Relaxed structures from a DFT study of a Si vacancy near the interface of Si4O5N2 on Si(001)

They can include metastable forms and reference structures, such as a clean host or a free molecule. Learned potentials proposed many of the starting structures, and made any amorphous part.

A periodic cell (H6N22O54Si153, charge -4), relaxed in HSE06:
235
Lattice="11.5491 0 0 0 11.5491 0 -0.5436 -0.5228 28.8671" pbc="T T T"
O 10.908 7.29 0.164
O 3.28 11.312 0.328
O 0.389 11.355 0.329
Si 9.3 3.824 0.603
O 5.144 6.032 0.63
Si 10.297 11.418 0.562
Si 2.191 3.568 0.702
Si 4.566 7.54 0.698
Si 4.919 11.252 0.667
Si 5.173 3.291 0.874
Si 9.478 7.447 1.042
Si 2.272 7.582 1.087
Si 1.839 11.352 1.163
O 5.589 8.105 1.82
Si 9.564 1.787 1.867
Si 9.554 9.579 2.015
Si 5.461 5.245 2.088
Si 1.793 5.517 2.089
Si 5.47 1.452 2.166
Si 1.84 1.828 2.275
Si 9.385 5.507 2.257
Si 5.527 9.678 2.332
Si 1.81 9.43 2.432
Si 7.572 1.73 3.304
Si 7.609 9.647 3.437
Si 11.358 1.875 3.471
Si 7.393 5.597 3.46
Si 11.399 5.551 3.493
Si 3.649 5.556 3.57
Si 11.337 9.438 3.577
Si 3.694 1.741 3.688
Si 3.686 9.546 3.792
Si 7.524 3.651 4.794
Si 7.522 7.603 4.757
Si 11.365 11.448 4.824
Si 7.596 -0.063 4.857
Si 11.378 3.705 4.942
Si 11.353 7.488 4.891
Si 3.661 3.694 5
Si 3.658 7.501 4.954
Si 3.635 11.444 5.087
Si 9.487 -0.102 6.247
Si 5.646 3.693 6.245
Si 9.405 7.437 6.224
Si 5.642 7.53 6.212
Si 1.665 -0.115 6.306
Si 9.42 3.793 6.256
Si 1.712 7.421 6.307
Si 5.66 11.426 6.251
Si 1.723 3.796 6.363
Si 9.481 9.445 7.524
Si 1.691 1.81 7.632
Si 5.632 1.776 7.615
Si 9.498 1.827 7.595
Si 5.656 5.625 7.62
Si 1.674 9.443 7.55
Si 5.621 9.469 7.57
Si 9.755 5.634 7.752
Si 1.353 5.634 7.889
Si 3.591 5.629 8.836
Si 3.666 1.769 8.922
Si 7.56 1.777 8.947
Si 7.646 5.631 8.875
Si 3.633 9.475 8.87
Si 7.56 9.471 8.91
Si 11.374 1.88 9.049
Si 11.36 9.381 8.98
Si -0.15 4.038 10.033
Si -0.152 7.235 10.006
Si 3.665 3.711 10.246
Si 3.639 7.558 10.238
Si -0.172 -0.166 10.255
Si 3.655 -0.171 10.266
Si 7.543 -0.161 10.303
Si 7.573 3.716 10.264
Si 7.58 7.55 10.268
Si 9.565 3.648 11.508
Si 1.683 3.665 11.535
Si 9.59 7.594 11.515
Si 5.572 -0.162 11.635
Si 5.613 3.691 11.577
Si 1.657 7.549 11.555
Si 5.595 7.651 11.557
Si 1.748 -0.175 11.664
Si 9.482 -0.161 11.664
Si 9.503 5.611 12.758
Si 5.552 5.694 12.811
Si 1.76 5.587 12.884
Si 1.745 1.783 12.999
Si 5.574 1.768 12.98
Si 9.454 1.789 12.992
Si 1.803 9.429 13.021
Si 9.458 9.456 13.012
Si 5.628 9.511 13.074
Si 7.548 5.77 13.981
Si -0.203 5.445 14.19
Si 7.501 1.724 14.338
Si 3.692 5.67 14.253
Si -0.181 1.715 14.391
Si 3.671 1.813 14.389
Si -0.15 9.419 14.353
Si 3.713 9.456 14.478
Si 7.577 9.624 14.47
Si 7.344 3.862 15.244
Si -0.115 7.362 15.492
Si 7.542 7.54 15.538
Si 3.621 3.808 15.702
Si -0.188 -0.231 15.77
Si 3.748 -0.102 15.776
Si -0.257 3.622 15.784
Si 3.749 7.468 15.821
Si 7.617 -0.013 16.027
Si 9.076 3.863 16.712
Si 9.494 7.077 16.732
Si 5.631 4.445 16.751
Si 5.795 6.793 16.898
Si 1.705 6.87 16.876
Si 1.752 0.191 16.975
H 1.742 1.69 17.027
Si 1.711 4.369 17.015
Si 5.58 -0.035 17.281
Si 9.677 -0.033 17.439
N 9.289 5.429 17.404
O 8.308 2.774 17.772
O 1.41 7.814 18.217
O 5.359 10.131 18.22
O 6.034 3.951 18.318
N 5.645 1.347 18.425
N 9.757 7.639 18.393
O 10.231 1.11 18.537
O 1.978 3.731 18.537
O 6.298 6.981 18.476
O 9.48 10.249 18.454
Si 6.899 2.605 18.571
Si 9.691 6.019 18.923
Si 1.841 -0.044 19.308
Si 9.388 8.946 19.391
O 11.111 5.458 19.471
Si 4.424 9.958 19.546
N 3.55 -0.092 19.62
O 3.419 8.68 19.585
Si 1.813 8.373 19.659
Si 4.535 1.331 19.771
Si 7.14 7.079 19.847
N 1.042 1.497 19.932
Si 10.869 1.317 20.019
Si 1.915 3.051 19.999
N 7.803 8.68 20.006
N 1.188 9.992 20.021
O 7.397 2.319 20.087
N 8.485 5.945 20.12
N 3.471 2.53 20.565
O 1.352 7.114 20.676
O 10.375 9.034 20.74
O 7.553 -0.297 20.836
Si 0.438 5.716 20.808
O 5.408 9.72 20.812
O 10.628 -0.003 20.915
O 10.153 2.479 20.912
H 6.15 6.859 20.908
O 1.317 4.307 20.962
Si 7.011 9.744 21.063
Si 7.035 1.198 21.213
Si -0.088 10.19 21.153
N 5.358 1.173 21.331
Si 9.011 5.661 21.718
N 10.746 5.889 22.034
H 2.894 0.517 22.08
Si 3.867 1.611 22.055
O 8.645 4.164 22.209
Si 9.248 2.671 22.261
O 7.972 1.677 22.443
O 8.079 6.685 22.564
O 7.299 9.256 22.597
O 0.557 10.356 22.651
Si 7.212 7.81 23.32
O 5.625 7.425 23.38
O 3.944 2.038 23.632
O 10.134 2.438 23.586
H 1.251 4.756 23.724
Si 10.941 6.171 23.725
O 10.783 7.754 24.083
Si 1.001 10.884 24.146
N 0.835 5.46 24.317
O 3.225 8.072 24.347
O 2.496 -0.046 24.366
H 7.07 4.383 24.358
O 9.624 5.55 24.456
O 0.027 0.537 24.595
Si 4.707 7.506 24.713
Si 3.58 1.048 24.916
N 7.811 7.755 24.924
Si 10.474 1.655 24.957
N 0.875 9.479 25.114
N 7.105 4.957 25.187
Si 8.371 6.1 25.332
O 4.9 0.26 25.421
O 4.612 6.021 25.389
Si 10.901 8.754 25.362
Si 2.189 8.49 25.548
O 9.78 9.906 25.477
O 9.209 0.902 25.626
N 5.362 8.618 25.841
O 11.016 2.756 25.994
Si 1.33 5.535 25.975
N 7.258 10.555 26.049
O 3.042 1.97 26.125
Si 7.041 8.833 26.055
Si 5.737 5.141 26.201
O 1.796 7.065 26.207
Si 8.89 11.007 26.297
O 2.467 4.464 26.386
O 2.948 9.371 26.647
Si 5.9 -0.089 26.681
O 10.9 7.9 26.722
N 5.093 3.678 26.82
N 8.869 6.178 26.945
Si 3.397 3.295 27.045
N -0.016 5.24 27.003
Si 4.431 9.091 27.206
O 6.439 1.299 27.31
Si -0.406 3.599 27.373
O 6.309 6.036 27.432
Si 10.458 6.506 27.442
O 7.448 8.378 27.558
N 5.071 10.529 27.894
O 9.219 11.007 27.875
Si 6.055 2.748 27.981
Si 7.638 6.8 27.981
O 0.717 2.85 28.232
O 4.327 7.861 28.219
O 9.856 3.572 28.302
O 7.427 3.411 28.502
H 1.226 7.272 28.583
N 3.178 2.997 28.742

A periodic cell (H6N22O54Si153, charge -2), relaxed in HSE06:
235
Lattice="11.5491 0 0 0 11.5491 0 -0.5436 -0.5228 28.8671" pbc="T T T"
O 10.878 7.284 0.175
O 0.344 11.342 0.36
O 3.235 11.3 0.35
Si 9.269 3.827 0.605
O 5.074 6.01 0.648
Si 10.252 11.415 0.564
Si 2.161 3.561 0.692
Si 4.522 7.528 0.699
Si 4.868 11.236 0.688
Si 5.136 3.289 0.869
Si 9.442 7.436 1.034
Si 2.228 7.577 1.085
Si 1.795 11.343 1.18
O 5.539 8.071 1.842
Si 9.519 1.787 1.867
Si 9.501 9.564 2.011
Si 5.4 5.234 2.104
Si 1.749 5.512 2.087
Si 5.403 1.465 2.183
Si 1.798 1.829 2.272
Si 9.342 5.505 2.263
Si 1.759 9.412 2.437
Si 5.449 9.633 2.365
Si 7.517 1.72 3.29
Si 7.34 5.596 3.448
Si 7.55 9.64 3.429
Si 11.319 1.872 3.461
Si 11.358 5.546 3.493
Si 3.578 5.542 3.599
Si 11.287 9.429 3.573
Si 3.624 1.758 3.715
Si 3.601 9.483 3.838
Si 7.426 7.601 4.737
Si 7.561 -0.069 4.843
Si 7.429 3.64 4.764
Si 11.338 11.443 4.803
Si 11.323 3.698 4.939
Si 11.29 7.481 4.894
Si 3.547 3.717 5.071
Si 3.533 7.436 5.052
Si 3.624 11.427 5.063
Si 9.462 -0.108 6.216
Si 5.572 3.689 6.248
Si 9.335 3.749 6.192
Si 5.566 7.526 6.221
Si 9.319 7.469 6.171
Si 5.64 11.421 6.241
Si 1.66 11.425 6.253
Si 1.579 3.813 6.475
Si 1.542 7.386 6.452
Si 1.693 9.477 7.537
Si 9.454 9.453 7.501
Si 1.716 1.764 7.603
Si 5.622 1.769 7.605
Si 9.467 1.813 7.565
Si 5.55 5.621 7.612
Si 9.574 5.622 7.609
Si 5.611 9.471 7.565
Si 1.119 5.618 8.245
Si 3.678 1.763 8.923
Si 7.555 1.767 8.933
Si 3.521 5.633 8.946
Si 7.559 5.63 8.861
Si 3.644 9.486 8.876
Si 7.556 9.481 8.899
Si 11.371 9.483 8.916
Si -0.161 1.782 8.964
Si 0.079 3.861 9.998
Si 0.058 7.425 10.002
Si 7.609 3.717 10.227
Si 7.617 7.55 10.235
Si -0.152 -0.159 10.297
Si 3.684 -0.166 10.271
Si 7.555 -0.159 10.297
Si 3.759 3.687 10.271
Si 3.723 7.59 10.268
Si 9.644 3.732 11.402
Si 9.66 7.547 11.432
Si 5.601 -0.157 11.64
Si 1.826 3.652 11.59
Si 5.696 3.689 11.597
Si 1.791 7.59 11.615
Si 5.673 7.665 11.575
Si 1.791 -0.166 11.672
Si 9.496 -0.147 11.653
Si 9.575 5.624 12.742
Si 5.603 5.699 12.811
Si 9.548 1.835 12.925
Si 1.817 5.599 12.902
Si 1.8 1.769 13.029
Si 5.631 1.77 12.984
Si 9.542 9.445 12.959
Si 1.856 9.467 13.061
Si 5.68 9.522 13.079
Si 7.608 5.778 13.96
Si -0.15 5.451 14.194
Si 7.582 1.76 14.295
Si 3.749 5.678 14.263
Si -0.135 1.728 14.39
Si 3.734 1.823 14.399
Si -0.108 9.423 14.359
Si 7.648 9.611 14.438
Si 3.773 9.465 14.494
Si 7.401 3.879 15.23
Si -0.075 7.366 15.495
Si 7.597 7.539 15.524
Si 3.665 3.817 15.708
Si -0.156 -0.221 15.762
Si 3.779 -0.092 15.781
Si -0.214 3.631 15.787
Si 3.791 7.474 15.83
Si 7.685 0.003 15.984
Si 9.118 3.867 16.714
Si 5.682 4.453 16.739
Si 9.534 7.077 16.739
Si 5.843 6.801 16.887
Si 1.742 6.879 16.887
Si 1.781 0.194 16.977
H 1.766 1.694 17
Si 1.754 4.377 17.025
Si 5.62 -0.022 17.267
Si 9.716 -0.026 17.437
N 9.33 5.43 17.402
O 8.343 2.764 17.744
O 1.431 7.825 18.211
O 5.401 10.14 18.188
O 6.087 3.958 18.296
N 5.682 1.356 18.403
N 9.785 7.644 18.386
O 9.503 10.247 18.427
O 10.268 1.117 18.523
O 2.012 3.73 18.531
O 6.346 6.991 18.452
Si 6.94 2.605 18.563
Si 9.719 6.024 18.93
Si 1.871 -0.038 19.317
Si 9.414 8.953 19.385
O 11.142 5.468 19.47
O 3.45 8.689 19.547
Si 4.459 9.964 19.519
N 3.586 -0.084 19.586
Si 1.844 8.38 19.659
Si 4.567 1.338 19.761
Si 7.168 7.086 19.843
N 1.072 1.502 19.925
Si 10.897 1.324 20.018
Si 1.945 3.056 20.004
N 7.83 8.686 19.996
N 1.222 9.999 20.026
O 7.436 2.314 20.071
N 8.507 5.951 20.115
N 3.502 2.53 20.558
O 1.379 7.121 20.67
O 10.405 9.038 20.723
O 7.586 -0.298 20.826
Si 0.46 5.725 20.816
O 5.436 9.726 20.785
O 10.65 -0.003 20.896
O 10.179 2.485 20.906
H 6.157 6.867 20.883
O 1.341 4.313 20.955
Si 7.035 9.748 21.057
Si 7.069 1.197 21.205
Si -0.065 10.194 21.152
N 5.391 1.176 21.313
Si 9.022 5.668 21.721
N 10.759 5.901 22.034
H 2.934 0.501 22.062
Si 3.901 1.601 22.051
O 8.663 4.166 22.196
Si 9.271 2.677 22.257
O 7.998 1.679 22.434
O 8.072 6.686 22.556
O 7.304 9.254 22.59
O 0.558 10.359 22.655
Si 7.204 7.811 23.32
O 5.614 7.437 23.383
O 3.97 2.016 23.63
O 10.15 2.441 23.584
H 1.224 4.737 23.749
Si 10.937 6.177 23.731
O 10.772 7.756 24.098
Si 0.992 10.885 24.154
N 0.826 5.462 24.328
O 2.488 -0.046 24.36
H 7.051 4.378 24.363
O 9.612 5.552 24.45
O 3.209 8.075 24.357
O 0.017 0.535 24.61
Si 4.692 7.508 24.715
Si 3.572 1.041 24.916
N 7.797 7.753 24.926
Si 10.461 1.653 24.959
N 0.861 9.483 25.127
N 7.091 4.952 25.191
Si 8.358 6.096 25.328
O 4.598 6.021 25.388
Si 10.887 8.758 25.375
O 4.874 0.248 25.458
O 9.76 9.905 25.491
O 9.189 0.902 25.62
Si 2.174 8.492 25.557
N 5.346 8.613 25.856
O 10.981 2.758 26.004
Si 1.313 5.54 25.985
O 3.02 1.976 26.112
Si 7.026 8.829 26.06
N 7.236 10.552 26.069
Si 5.719 5.137 26.199
O 1.777 7.069 26.223
Si 8.868 11.011 26.297
O 2.449 4.47 26.402
Si 5.878 -0.099 26.709
O 10.879 7.905 26.739
O 2.931 9.368 26.665
N 5.072 3.674 26.825
N 8.85 6.17 26.945
Si 3.375 3.291 27.036
N -0.035 5.242 27.016
Si 4.414 9.082 27.217
O 6.415 1.289 27.345
Si -0.436 3.602 27.376
O 6.281 6.022 27.446
Si 10.435 6.507 27.446
O 7.429 8.369 27.565
N 5.048 10.516 27.934
O 9.191 11.022 27.882
Si 6.03 2.748 27.983
Si 7.613 6.789 27.972
O 0.68 2.839 28.238
O 4.308 7.853 28.237
O 9.835 3.583 28.324
O 7.395 3.416 28.516
H 1.181 7.272 28.584
N 3.146 2.986 28.74

A periodic cell (H6N22O54Si153, charge -1, net moment 1 μB), relaxed in HSE06:
235
Lattice="11.5491 0 0 0 11.5491 0 -0.5436 -0.5228 28.8671" pbc="T T T"
O 10.906 7.271 0.171
O 0.384 11.294 0.363
O 3.275 11.292 0.363
Si 9.3 3.809 0.596
O 5.104 5.99 0.642
Si 10.294 11.391 0.56
Si 2.183 3.543 0.686
Si 4.548 7.507 0.695
Si 4.908 11.205 0.687
Si 5.152 3.277 0.864
Si 9.47 7.418 1.026
Si 2.255 7.557 1.083
Si 1.833 11.32 1.183
Si 9.587 1.774 1.86
O 5.559 8.04 1.852
Si 9.525 9.543 2.012
Si 5.485 1.432 2.139
Si 5.42 5.223 2.1
Si 1.78 5.494 2.085
Si 1.844 1.808 2.266
Si 9.378 5.489 2.257
Si 1.791 9.386 2.446
Si 5.438 9.591 2.398
Si 7.588 1.704 3.271
Si 7.372 5.582 3.43
Si 7.564 9.634 3.417
Si 11.377 1.873 3.468
Si 11.391 5.53 3.491
Si 3.603 5.502 3.601
Si 11.317 9.423 3.575
Si 3.708 1.657 3.653
Si 3.591 9.394 3.899
Si 7.523 3.629 4.741
Si 7.403 7.597 4.705
Si 7.576 -0.076 4.832
Si 11.367 11.44 4.802
Si 11.309 7.464 4.895
Si 3.689 3.606 4.968
Si -0.068 3.703 4.955
Si 3.485 7.331 5.144
Si 3.635 11.375 5.067
Si 9.309 7.555 6.116
Si 9.477 -0.087 6.198
Si 5.673 3.645 6.212
Si 9.454 3.721 6.154
Si 5.573 7.502 6.221
Si 5.655 11.4 6.232
Si 1.669 11.4 6.266
Si 1.837 3.792 6.4
Si 1.448 7.279 6.584
Si 9.463 5.673 7.504
Si 9.433 9.499 7.505
Si 5.647 1.748 7.594
Si 1.764 1.776 7.579
Si 9.482 1.821 7.564
Si 5.681 5.583 7.572
Si 1.671 9.439 7.558
Si 5.603 9.456 7.556
Si 0.057 5.921 8.537
Si 3.639 5.557 8.766
Si 3.7 1.735 8.915
Si 7.566 1.768 8.931
Si -0.132 1.86 8.92
Si 7.59 5.635 8.933
Si 3.633 9.469 8.867
Si 7.534 9.498 8.903
Si 11.341 9.592 8.919
Si -0.005 3.908 10.051
Si 3.755 3.693 10.206
Si 3.669 7.515 10.163
Si -0.136 7.643 10.192
Si 3.683 -0.184 10.267
Si -0.16 -0.058 10.305
Si 7.547 -0.146 10.307
Si 7.59 3.699 10.251
Si 7.553 7.587 10.26
Si 1.829 3.711 11.549
Si 9.586 3.744 11.467
Si 5.588 -0.152 11.644
Si 5.656 3.697 11.592
Si 1.778 7.582 11.591
Si 9.506 7.631 11.573
Si 5.583 7.657 11.554
Si 1.788 -0.14 11.663
Si 9.482 -0.106 11.666
Si 9.531 5.647 12.789
Si 5.57 5.705 12.807
Si 1.79 5.617 12.91
Si 1.778 1.809 12.998
Si 5.607 1.779 12.983
Si 9.518 1.852 12.968
Si 1.834 9.478 13.036
Si 9.492 9.522 13.032
Si 5.646 9.521 13.072
Si 7.557 5.795 13.986
Si -0.172 5.465 14.209
Si 7.545 1.775 14.316
Si 3.726 5.695 14.267
Si -0.142 1.748 14.393
Si 3.706 1.85 14.388
Si -0.117 9.439 14.367
Si 3.743 9.479 14.488
Si 7.593 9.641 14.472
Si 7.365 3.892 15.248
Si -0.09 7.382 15.503
Si 7.574 7.559 15.543
Si 3.642 3.835 15.71
Si -0.158 -0.202 15.767
Si 3.753 -0.07 15.769
Si -0.231 3.643 15.798
Si 3.772 7.49 15.833
Si 7.658 0.022 16.005
Si 9.096 3.88 16.718
Si 9.518 7.09 16.746
Si 5.656 4.469 16.758
Si 5.823 6.818 16.906
Si 1.726 6.891 16.894
Si 1.77 0.212 16.987
H 1.755 1.711 17.003
Si 1.737 4.389 17.036
Si 5.596 -0.003 17.268
Si 9.705 -0.016 17.445
N 9.319 5.442 17.401
O 8.322 2.775 17.741
O 1.418 7.841 18.21
O 5.378 10.152 18.173
O 6.067 3.969 18.307
N 5.661 1.371 18.401
N 9.78 7.652 18.387
O 9.497 10.251 18.423
O 10.259 1.126 18.526
O 2.007 3.733 18.532
O 6.329 7.001 18.466
Si 6.922 2.615 18.569
Si 9.716 6.031 18.932
Si 1.864 -0.031 19.326
Si 9.408 8.96 19.389
O 11.142 5.475 19.462
O 3.443 8.695 19.54
Si 4.45 9.971 19.517
N 3.578 -0.077 19.587
Si 1.838 8.389 19.661
Si 4.556 1.345 19.768
N 1.065 1.508 19.925
Si 7.164 7.09 19.854
Si 10.891 1.329 20.024
Si 1.941 3.061 20.009
N 7.826 8.691 19.998
N 1.216 10.006 20.026
O 7.428 2.315 20.07
N 8.505 5.953 20.115
N 3.495 2.535 20.565
O 1.377 7.126 20.665
O 10.401 9.043 20.723
O 7.582 -0.294 20.826
Si 0.46 5.73 20.811
O 5.434 9.731 20.776
O 10.647 0.001 20.899
O 10.172 2.489 20.909
H 6.157 6.868 20.897
O 1.339 4.32 20.953
Si 7.031 9.752 21.06
Si 7.064 1.2 21.209
Si -0.068 10.198 21.157
N 5.385 1.177 21.313
Si 9.028 5.669 21.722
N 10.764 5.901 22.029
H 2.922 0.511 22.066
Si 3.898 1.603 22.059
O 8.663 4.17 22.201
Si 9.267 2.679 22.264
O 7.991 1.685 22.436
O 8.087 6.695 22.553
O 7.299 9.257 22.592
O 0.562 10.355 22.655
Si 7.216 7.811 23.321
O 5.629 7.424 23.383
O 3.986 2.004 23.639
O 10.147 2.434 23.588
H 1.261 4.752 23.728
Si 10.952 6.17 23.727
O 10.788 7.747 24.099
Si 1.006 10.877 24.154
N 0.84 5.452 24.322
O 2.504 -0.059 24.361
H 7.074 4.371 24.358
O 9.628 5.543 24.445
O 3.228 8.067 24.358
O 0.032 0.529 24.605
Si 4.709 7.495 24.714
Si 3.589 1.024 24.921
N 7.815 7.748 24.926
Si 10.476 1.646 24.958
N 0.88 9.475 25.126
N 7.109 4.945 25.187
Si 8.376 6.089 25.323
O 4.614 6.01 25.392
Si 10.906 8.75 25.374
O 4.889 0.229 25.469
O 9.78 9.897 25.492
O 9.21 0.896 25.634
Si 2.192 8.482 25.557
N 5.366 8.599 25.856
O 11.008 2.749 25.999
Si 1.334 5.53 25.976
O 3.039 1.959 26.118
Si 7.046 8.818 26.063
N 7.259 10.541 26.079
Si 5.739 5.126 26.195
O 1.798 7.057 26.222
Si 8.891 11.001 26.3
O 2.467 4.457 26.399
Si 5.899 -0.115 26.715
O 10.9 7.898 26.741
O 2.95 9.352 26.672
N 5.093 3.661 26.823
N 8.872 6.161 26.942
Si 3.396 3.28 27.029
N -0.012 5.233 27.012
Si 4.434 9.062 27.214
O 6.428 1.272 27.358
Si -0.415 3.595 27.367
O 6.303 6.004 27.447
Si 10.458 6.498 27.439
O 7.448 8.356 27.57
N 5.077 10.487 27.939
O 9.223 11.006 27.888
Si 6.048 2.737 27.981
Si 7.633 6.775 27.966
O 0.688 2.828 28.246
O 4.335 7.839 28.242
O 9.848 3.581 28.308
O 7.413 3.393 28.534
H 1.205 7.256 28.585
N 3.165 2.973 28.736

A periodic cell (H6N22O54Si153, charge -3, net moment 1 μB), relaxed in HSE06:
235
Lattice="11.5491 0 0 0 11.5491 0 -0.5436 -0.5228 28.8671" pbc="T T T"
O 10.905 7.282 0.165
O 0.388 11.326 0.348
O 3.281 11.291 0.349
Si 9.297 3.814 0.603
O 5.115 6.009 0.639
Si 10.295 11.396 0.56
Si 2.186 3.556 0.7
Si 4.551 7.522 0.701
Si 4.916 11.228 0.688
Si 5.163 3.283 0.874
Si 9.475 7.428 1.04
Si 2.26 7.568 1.092
Si 1.837 11.332 1.179
O 5.577 8.072 1.832
Si 9.562 1.769 1.853
Si 9.553 9.554 2.022
Si 5.429 5.232 2.102
Si 1.786 5.503 2.097
Si 5.454 1.447 2.17
Si 1.837 1.816 2.273
Si 9.388 5.492 2.263
Si 1.804 9.407 2.447
Si 5.486 9.631 2.371
Si 7.567 1.715 3.284
Si 7.38 5.59 3.438
Si 7.594 9.637 3.425
Si 11.352 1.859 3.456
Si 11.397 5.53 3.508
Si 3.62 5.53 3.605
Si 11.336 9.402 3.593
Si 3.681 1.732 3.699
Si 3.646 9.463 3.853
Si 7.466 7.597 4.73
Si 7.581 -0.071 4.841
Si 7.482 3.639 4.763
Si 11.377 11.431 4.804
Si 11.448 3.671 4.942
Si 11.411 7.457 4.93
Si 3.592 3.674 5.042
Si 3.55 7.419 5.072
Si 3.63 11.415 5.068
Si 9.39 7.513 6.134
Si 9.485 -0.103 6.205
Si 5.617 3.691 6.232
Si 9.427 3.715 6.156
Si 5.608 7.514 6.211
Si 5.652 11.419 6.236
Si 1.671 11.409 6.289
Si 1.698 3.919 6.479
Si 1.627 7.21 6.567
Si 1.733 1.82 7.547
Si 1.704 9.404 7.505
Si 9.461 9.47 7.504
Si 5.626 1.774 7.593
Si 9.478 1.809 7.566
Si 5.634 5.618 7.618
Si 9.513 5.634 7.552
Si 5.611 9.465 7.553
Si 0.177 5.72 8.515
Si 3.498 5.668 8.692
Si -0.141 1.818 8.936
Si 3.667 1.785 8.902
Si 7.553 1.77 8.925
Si 7.589 5.632 8.906
Si -0.168 9.504 8.901
Si 3.635 9.485 8.864
Si 7.549 9.488 8.893
Si -0.078 3.846 10.106
Si -0.115 7.519 10.136
Si 3.675 -0.153 10.244
Si 7.567 3.702 10.249
Si 3.715 3.779 10.152
Si 3.7 7.532 10.172
Si 7.544 -0.153 10.295
Si -0.159 -0.128 10.28
Si 7.569 7.574 10.256
Si 1.808 3.694 11.537
Si 9.544 3.687 11.501
Si 9.541 7.609 11.545
Si 5.58 -0.148 11.631
Si 5.61 3.703 11.559
Si 1.78 7.571 11.569
Si 5.598 7.676 11.556
Si 1.784 -0.153 11.652
Si 9.483 -0.136 11.654
Si 9.522 5.628 12.775
Si 5.566 5.708 12.79
Si 1.785 5.607 12.892
Si 1.772 1.798 12.99
Si 5.595 1.786 12.966
Si 9.487 1.81 12.983
Si 1.829 9.461 13.022
Si 9.486 9.493 13.02
Si 5.653 9.529 13.071
Si 7.551 5.783 13.975
Si -0.178 5.459 14.195
Si 7.521 1.748 14.324
Si 3.721 5.685 14.252
Si -0.152 1.736 14.385
Si 3.698 1.834 14.38
Si -0.121 9.434 14.356
Si 3.74 9.469 14.476
Si 7.594 9.639 14.472
Si 7.362 3.878 15.24
Si -0.097 7.376 15.494
Si 7.563 7.551 15.533
Si 3.638 3.824 15.699
Si -0.168 -0.211 15.764
Si 3.754 -0.083 15.765
Si -0.237 3.636 15.786
Si 3.766 7.481 15.822
Si 7.649 0.007 16.015
Si 9.092 3.874 16.71
Si 5.651 4.458 16.748
Si 9.51 7.086 16.734
Si 5.815 6.807 16.896
Si 1.722 6.883 16.881
Si 1.767 0.203 16.978
H 1.755 1.702 17.017
Si 1.731 4.381 17.021
Si 5.594 -0.019 17.268
Si 9.697 -0.019 17.441
N 9.31 5.437 17.399
O 8.321 2.778 17.753
O 1.419 7.828 18.21
O 5.37 10.142 18.19
O 6.055 3.96 18.308
N 5.658 1.358 18.408
N 9.773 7.647 18.387
O 9.5 10.252 18.436
O 10.251 1.122 18.532
O 1.998 3.734 18.531
O 6.321 6.992 18.466
Si 6.916 2.61 18.565
Si 9.708 6.027 18.924
Si 1.857 -0.037 19.314
Si 9.405 8.956 19.387
O 11.131 5.469 19.464
Si 4.441 9.966 19.526
N 3.569 -0.083 19.6
O 3.436 8.688 19.56
Si 1.83 8.382 19.657
Si 4.551 1.339 19.765
Si 7.158 7.087 19.846
N 1.06 1.504 19.927
Si 10.886 1.326 20.021
Si 1.933 3.058 20
N 7.82 8.688 19.998
N 1.207 10 20.022
O 7.417 2.317 20.073
N 8.5 5.951 20.114
N 3.489 2.534 20.562
O 1.368 7.121 20.668
O 10.394 9.04 20.729
O 7.573 -0.295 20.831
Si 0.452 5.725 20.808
O 5.427 9.728 20.788
O 10.643 -0.001 20.904
O 10.168 2.486 20.911
H 6.158 6.868 20.896
O 1.333 4.315 20.953
Si 7.026 9.748 21.059
Si 7.054 1.2 21.207
Si -0.072 10.196 21.154
N 5.377 1.176 21.317
Si 9.022 5.668 21.719
N 10.757 5.895 22.029
H 2.914 0.514 22.068
Si 3.888 1.607 22.055
O 8.657 4.168 22.201
Si 9.262 2.677 22.263
O 7.985 1.683 22.436
O 8.083 6.693 22.552
O 7.301 9.256 22.592
O 0.564 10.359 22.652
Si 7.213 7.81 23.322
O 5.627 7.427 23.381
O 3.97 2.02 23.633
O 10.145 2.437 23.586
H 1.237 4.732 23.737
Si 10.948 6.17 23.726
O 10.79 7.751 24.084
Si 1.006 10.882 24.152
N 0.838 5.455 24.319
O 2.503 -0.051 24.359
H 7.073 4.371 24.361
O 9.623 5.549 24.446
O 3.227 8.068 24.352
O 0.033 0.536 24.599
Si 4.709 7.5 24.716
Si 3.587 1.037 24.92
N 7.813 7.75 24.924
Si 10.476 1.651 24.96
N 0.879 9.477 25.117
N 7.106 4.95 25.186
Si 8.372 6.093 25.33
O 4.896 0.245 25.446
O 4.614 6.013 25.387
Si 10.904 8.751 25.363
O 9.78 9.9 25.468
O 9.21 0.894 25.625
Si 2.192 8.486 25.552
N 5.363 8.607 25.852
O 11.007 2.754 25.998
Si 1.332 5.532 25.979
O 3.038 1.967 26.118
Si 7.042 8.823 26.062
N 7.258 10.546 26.062
Si 5.737 5.131 26.201
O 1.796 7.061 26.211
Si 8.892 10.998 26.294
O 2.469 4.461 26.391
Si 5.9 -0.104 26.702
O 10.897 7.897 26.724
O 2.95 9.364 26.656
N 5.093 3.667 26.822
N 8.87 6.167 26.943
Si 3.396 3.287 27.043
N -0.015 5.236 27.006
Si 4.432 9.077 27.216
O 6.436 1.286 27.331
Si -0.41 3.596 27.375
O 6.306 6.021 27.438
Si 10.457 6.502 27.441
O 7.45 8.364 27.564
N 5.074 10.508 27.919
O 9.232 10.989 27.872
Si 6.052 2.741 27.986
Si 7.636 6.784 27.979
O 0.71 2.84 28.233
O 4.326 7.847 28.23
O 9.855 3.574 28.31
O 7.423 3.406 28.51
H 1.215 7.264 28.589
N 3.172 2.983 28.741
